Relaxed surfaces of SrBiIr4Ga3 (P4/nmm)

Miller indices refer to the conventional cell with roughly a = 4.3 Å, c = 17.0 Å. A slab's termination, or an adsorbate's site, needn't be the most stable one. Unless it was free, the lattice is the bulk crystal's, which may come from another functional.

A (001) slab (2 Bi, 6 Ga, 8 Ir and 2 Sr atoms), relaxed in r2SCAN:
18
Lattice="4.328 0 0 0 4.328 0 0 0 29.4928" pbc="T T F"
Sr 2.164 0 7.729
Bi 0 2.164 8.47
Ir 0 0 10.318
Ir 2.164 2.164 10.318
Ga 2.164 0 11.68
Ga 0 2.164 11.744
Ir 0 0 13.268
Ir 2.164 2.164 13.268
Ga 2.164 0 14.74
Ga 0 2.164 14.753
Ir 0 0 16.225
Ir 2.164 2.164 16.225
Ga 2.164 0 17.749
Ga 0 2.164 17.813
Ir 0 0 19.175
Ir 2.164 2.164 19.175
Bi 2.164 0 21.023
Sr 0 2.164 21.763
